Crystal record: Fr2KCl3 (P-3m1)

Fr2KCl3 was derived from Fr2KI3 (P-3m1; itself a constructed crystal) by rearranging the K and Fr atoms into a pattern of space group P-3m1, then replacing I by Cl.

We optimised the atoms and lattice with plane-wave r2SCAN in VASP, keeping the symmetry. For comparison we relaxed it with the hybrid HSE06 (VASP) and PBEsol (VASP).

Computing times, on virtual CPUs of a shared Intel Xeon server
Method | k-points | One run
r2SCAN (VASP) | 6×6×1 | 4.7 min on 2 CPUs
PBEsol (VASP) | 6×6×1 | 3.9 min on 2 CPUs
TPSS (VASP) | 6×6×1 | 42 min on 1 CPU
DD-PBE0 (VASP) | 3×3×1 | 4.4 min on 8 CPUs
HSE06 (VASP) | 3×3×1 | 3.1 min on 16 CPUs
One run is the wall time to compute the 12-atom cell from scratch, at fixed geometry with those k-points, plus any analysis of its bands, orbitals and charges, which differs between methods. One run of DD-PBE0 (VASP) leaves out the run for its permittivity. Semilocal runs correct the energies, forces and stresses of HSE06 (VASP) for a coarse k-mesh, and a single run's time leaves them out.

The HSE06 k-mesh is coarse, which can put its gap about 0.05 eV off.

{"space_group": "P-3m1 (No. 164)", "abc_angstrom": [4.809, 4.809, 24.089], "angles": [90, 90, 120], "sites": [["Fr", "2c", 0, 0, 0.2273], ["Cl", "1a", 0, 0, 0], ["Cl", "1b", 0, 0, 0.5], ["Cl", "2d", 0.3333, 0.6667, 0.1363], ["Cl", "2d", 0.6667, 0.3333, 0.3182], ["K", "2d", 0.6667, 0.3333, 0.0681], ["Fr", "2d", 0.3333, 0.6667, 0.4091]]}

Property | r2SCAN | HSE06 | PBEsol
Band gap (eV) | 4.91 | 5.62 | 4.33
Formation energy (eV/atom) | −2.161 | −1.994 | −1.923
Volume per atom (Å³) | 40.21 | 41.07 | 38.81
Bulk modulus (GPa) | 15 | n/a | 15
Harmonic-mean electron mass (m_e) | 0.429 | n/a | n/a
Shear modulus (GPa) | 7 | n/a | 7

In r2SCAN the gap is direct in this ordered cell; the valence edge is mainly Cl p; the conduction edge is mainly Fr s and Cl s. The hybrid DD-PBE0 in the program VASP disagrees on the band gap, giving 7.49 eV.

At 0 K, the machine-learned potential PET-MAD-S 1.6 finds no imaginary vibration in a supercell of 48 atoms.